Relaxed surfaces of TlCa4Ta3Ti2O16 (P21/c)

Miller indices refer to the conventional cell with roughly a = 22.9 Å, b = 5.4 Å, c = 5.5 Å, beta = 90.3°. A slab's termination, or an adsorbate's site, needn't be the most stable one. Unless it was free, the lattice is the bulk crystal's, which may come from another functional.

A (011) slab (24 Ca, 96 O, 18 Ta, 12 Ti and 6 Tl atoms), relaxed in r2SCAN with the first 52 atoms held:
156
Lattice="7.6495 0 0 -0.3118 22.9282 0 0 0 25.2127" pbc="T T F"
Ca 3.459 20.616 11.334
Ca 3.802 5.948 11.442
O 5.18 14.823 11.396
O 1.871 15.292 11.394
Ca 7.265 20.616 11.352
O 2.439 0.248 11.507
O 2.208 3.485 11.526
O 5.466 4.092 11.536
Ca -0.076 5.948 11.496
Tl -0.082 11.361 11.509
Tl 3.743 11.361 11.509
Ca -0.088 16.775 11.522
O 2.019 18.63 11.481
O 5.277 19.237 11.492
O 5.046 22.474 11.511
O 5.614 7.43 11.624
O 2.305 7.899 11.622
Ca 3.683 16.774 11.576
Ca 0.22 2.106 11.665
Ca 4.027 2.106 11.684
O 6.032 1.774 13.048
O 7.422 14.801 12.994
O 5.739 16.977 13.01
O -0.217 22.454 12.964
O 0.06 4.071 13.133
O 1.941 12.842 13.121
O -0.19 19.215 13.151
O 2.09 20.905 13.189
O 2.335 5.701 13.275
O 0.104 7.407 13.326
O 5.993 9.834 13.306
Ta 1.718 14.592 13.309
Ta 5.517 14.591 13.335
Ti 1.68 18.72 13.385
Ti 5.536 18.721 13.353
Ta 1.693 22.799 13.421
Ta 5.518 22.799 13.421
Ti 5.811 3.95 13.489
Ti 2.018 3.95 13.458
Ta 1.98 8.079 13.533
Ta 5.831 8.079 13.507
O 5.354 12.837 13.537
O 3.594 15.264 13.517
O 1.363 16.97 13.567
O 1.608 1.765 13.653
O 3.888 3.455 13.691
O 1.757 9.828 13.721
O 3.638 18.6 13.709
O 5.609 5.694 13.832
O 3.925 7.869 13.848
O 5.315 20.897 13.794
O 3.915 0.216 13.878
O 1.5 15.3 7.619
O 5.746 18.811 7.628
O 1.565 19.135 7.642
O 6.004 0.469 7.669
O 5.948 3.627 7.737
O 1.55 4.119 7.72
O 5.618 15.407 7.667
Ca 3.227 20.684 7.693
O 1.31 22.313 7.652
Ca 3.901 6.08 7.847
O 1.987 7.376 7.827
O 5.833 7.47 7.758
Ca 3.629 16.508 7.8
Ca -0.205 20.486 7.795
Ca 0.092 2.224 7.892
Ca 4.192 2.187 7.942
Ca 0.154 6.033 7.935
Ca 7.38 16.818 7.883
Tl 4.091 11.151 8.042
Tl 0.103 11.471 8.027
O 2.221 1.807 9.081
O 5.845 12.848 9.205
O 3.572 22.451 9.169
O 3.855 4.169 9.294
O 3.587 14.715 9.262
O 2.235 9.884 9.376
Ta 5.543 14.624 9.416
Ta 1.643 14.711 9.413
O 2.042 17.001 9.417
O 3.596 19.364 9.373
O 5.929 20.991 9.367
Ta 1.636 22.832 9.445
Ti 1.958 3.994 9.533
O 5.555 9.818 9.534
O 1.347 12.917 9.468
Ti 1.713 18.736 9.514
Ti 5.431 18.784 9.454
Ta 5.507 22.887 9.47
Ti 5.852 3.978 9.608
O 6.195 5.742 9.6
O 3.905 7.391 9.629
Ta 5.797 8.016 9.564
Ta 2.022 8.101 9.594
O 7.384 15.359 9.728
O 5.098 17.042 9.713
O -0.211 18.624 9.774
O 5.361 1.848 9.876
O 0.029 3.44 9.858
O 0.092 7.923 9.862
O 1.4 20.918 9.934
O 0.068 0.349 9.955
O 1.677 5.732 9.974
Ca -0.041 5.83 15.219
Ca 7.25 20.549 15.215
O 1.426 14.812 15.28
O 5.718 15.237 15.314
O 5.881 18.541 15.316
O 1.499 19.26 15.319
Ca 3.577 20.584 15.339
O 6.418 0.173 15.361
O 6.081 3.41 15.369
O 1.694 4.075 15.429
Ca 3.88 5.836 15.448
Ca -0.122 16.81 15.399
Ca 3.626 16.881 15.438
O 1.236 22.377 15.397
O 1.799 7.322 15.51
O 6.204 7.845 15.477
Ca 3.953 1.997 15.618
Ca 0.259 2.065 15.562
Tl 0.309 11.105 16.186
Tl 4.084 11.243 16.289
O 5.929 5.608 16.937
O 1.702 17.032 16.867
O 3.669 18.887 16.943
O 5.565 20.861 16.91
O 3.636 22.71 16.894
O 2.064 1.692 17.037
O 3.906 3.799 17.073
Ta 1.691 14.723 17.123
Ti 5.577 18.727 17.125
Ti 1.651 18.854 17.101
Ta 5.63 22.798 17.148
Ti 5.899 3.82 17.157
Ta 5.582 14.874 17.167
Ta 1.661 22.647 17.197
Ti 1.964 3.925 17.265
Ta 1.96 7.712 17.345
Ta 5.889 7.866 17.307
O 3.604 15.154 17.284
O 3.949 7.414 17.429
O 2.026 9.49 17.421
O 1.759 12.985 17.432
O 5.532 13.117 17.384
O -0.171 18.988 17.423
O 5.676 1.72 17.47
O 0.077 3.548 17.526
O 5.542 16.984 17.511
O 5.756 9.605 17.61
O -0.157 15.137 17.604
O 1.857 20.84 17.661
O 1.971 5.604 17.756
O -0.2 22.777 17.823
O 0.071 7.535 17.892
